Relaxed structures: Sr2ZnO2Cl2

In Sr2ZnO2Cl2, every Sr atom was replaced by Cd, Sn or Ba. Each began in the structure of Sr2ZnO2Cl2, and the atoms and the lattice relaxed within its symmetry.

Sr2ZnO2Cl2 (C2/m), relaxed in HSE06 (VASP):
{"group": "C2/m", "cell": {"a": 11.501, "b": 3.946, "c": 7.49, "beta": 121.41}, "sites": [["Cl", "4i", 0.0755, 0.5, 0.3615], ["O", "4i", 0.1735, 0, 0.0635], ["Sr", "4i", 0.1971, 0, 0.7556], ["Zn", "2a", 0, 0, 0]]}

Sr2ZnO2Cl2 (C2/m), relaxed in PBEsol (GPAW):
{"group": "C2/m", "cell": {"a": 11.317, "b": 3.9, "c": 7.389, "beta": 121.38}, "sites": [["Cl", "4i", 0.0736, 0.5, 0.3583], ["O", "4i", 0.1753, 0, 0.0653], ["Sr", "4i", 0.1944, 0, 0.7514], ["Zn", "2a", 0, 0, 0]]}

Sr2ZnO2Cl2 (C2/m), relaxed in r2SCAN (VASP):
{"group": "C2/m", "cell": {"a": 11.422, "b": 3.928, "c": 7.472, "beta": 121.49}, "sites": [["Cl", "4i", 0.0741, 0.5, 0.3585], ["O", "4i", 0.1747, 0, 0.0651], ["Sr", "4i", 0.1943, 0, 0.7524], ["Zn", "2a", 0, 0, 0]]}

Cd2ZnO2Cl2 (C2/m), relaxed in PBEsol (GPAW):
{"group": "C2/m", "cell": {"a": 12.092, "b": 3.636, "c": 6.307, "beta": 120.69}, "sites": [["Cd", "4i", 0.2266, 0, 0.7625], ["Cl", "4i", 0.0996, 0.5, 0.3986], ["O", "4i", 0.159, 0, 0.0311], ["Zn", "2a", 0, 0, 0]]}

Cd2ZnO2Cl2 (C2/m), relaxed in r2SCAN (VASP):
{"group": "C2/m", "cell": {"a": 12.179, "b": 3.669, "c": 6.398, "beta": 120.77}, "sites": [["Cd", "4i", 0.2263, 0, 0.7644], ["Cl", "4i", 0.0999, 0.5, 0.3984], ["O", "4i", 0.1584, 0, 0.0313], ["Zn", "2a", 0, 0, 0]]}

Sn2ZnO2Cl2 (C2/m), relaxed in HSE06 (VASP):
{"group": "C2/m", "cell": {"a": 11.835, "b": 3.589, "c": 8.172, "beta": 122.06}, "sites": [["Cl", "4i", 0.0664, 0.5, 0.2518], ["O", "4i", 0.188, 0, 0.0521], ["Sn", "4i", 0.1919, 0, 0.787], ["Zn", "2a", 0, 0, 0]]}

Sn2ZnO2Cl2 (C2/m), relaxed in PBEsol (GPAW):
{"group": "C2/m", "cell": {"a": 11.59, "b": 3.582, "c": 7.746, "beta": 123.75}, "sites": [["Cl", "4i", 0.0717, 0.5, 0.2712], ["O", "4i", 0.1892, 0, 0.0579], ["Sn", "4i", 0.1831, 0, 0.7682], ["Zn", "2a", 0, 0, 0]]}

Sn2ZnO2Cl2 (C2/m), relaxed in r2SCAN (VASP):
{"group": "C2/m", "cell": {"a": 11.805, "b": 3.578, "c": 7.995, "beta": 123.43}, "sites": [["Cl", "4i", 0.0728, 0.5, 0.2622], ["O", "4i", 0.1875, 0, 0.0531], ["Sn", "4i", 0.188, 0, 0.7774], ["Zn", "2a", 0, 0, 0]]}

Ba2ZnO2Cl2 (C2/m), relaxed in HSE06 (VASP) (doubtful: two programs disagree under PBEsol):
{"group": "C2/m", "cell": {"a": 11.682, "b": 4.167, "c": 7.873, "beta": 120.79}, "sites": [["Ba", "4i", 0.1949, 0, 0.7512], ["Cl", "4i", 0.068, 0.5, 0.3499], ["O", "4i", 0.1707, 0, 0.0631], ["Zn", "2a", 0, 0, 0]]}

Ba2ZnO2Cl2 (C2/m), relaxed in PBEsol (GPAW) (doubtful: two programs disagree under PBEsol):
{"group": "C2/m", "cell": {"a": 11.552, "b": 4.137, "c": 7.752, "beta": 120.76}, "sites": [["Ba", "4i", 0.1927, 0, 0.7456], ["Cl", "4i", 0.0668, 0.5, 0.3481], ["O", "4i", 0.1713, 0, 0.0641], ["Zn", "2a", 0, 0, 0]]}

Ba2ZnO2Cl2 (C2/m), relaxed in r2SCAN (VASP) (doubtful: two programs disagree under PBEsol):
{"group": "C2/m", "cell": {"a": 11.654, "b": 4.161, "c": 7.829, "beta": 121.01}, "sites": [["Ba", "4i", 0.1931, 0, 0.7478], ["Cl", "4i", 0.067, 0.5, 0.3469], ["O", "4i", 0.1711, 0, 0.064], ["Zn", "2a", 0, 0, 0]]}

Ba2ZnO2Cl2 (C2/m), held on the lattice of Sr2ZnO2Cl2, relaxed in HSE06 (VASP):
{"group": "C2/m", "cell": {"a": 11.501, "b": 3.947, "c": 7.489, "beta": 121.4}, "sites": [["Ba", "4i", 0.1872, 0, 0.7376], ["Cl", "4i", 0.0658, 0.5, 0.3383], ["O", "4i", 0.1732, 0, 0.0667], ["Zn", "2a", 0, 0, 0]]}

Ba2ZnO2Cl2 (C2/m), held on the lattice of Sr2ZnO2Cl2, relaxed in PBEsol (GPAW):
{"group": "C2/m", "cell": {"a": 11.318, "b": 3.9, "c": 7.389, "beta": 121.38}, "sites": [["Ba", "4i", 0.1837, 0, 0.7313], ["Cl", "4i", 0.0648, 0.5, 0.334], ["O", "4i", 0.1744, 0, 0.0675], ["Zn", "2a", 0, 0, 0]]}

Ba2ZnO2Cl2 (C2/m), held on the lattice of Sr2ZnO2Cl2, relaxed in r2SCAN (VASP):
{"group": "C2/m", "cell": {"a": 11.422, "b": 3.929, "c": 7.473, "beta": 121.49}, "sites": [["Ba", "4i", 0.1848, 0, 0.7344], ["Cl", "4i", 0.0655, 0.5, 0.3347], ["O", "4i", 0.1742, 0, 0.0674], ["Zn", "2a", 0, 0, 0]]}
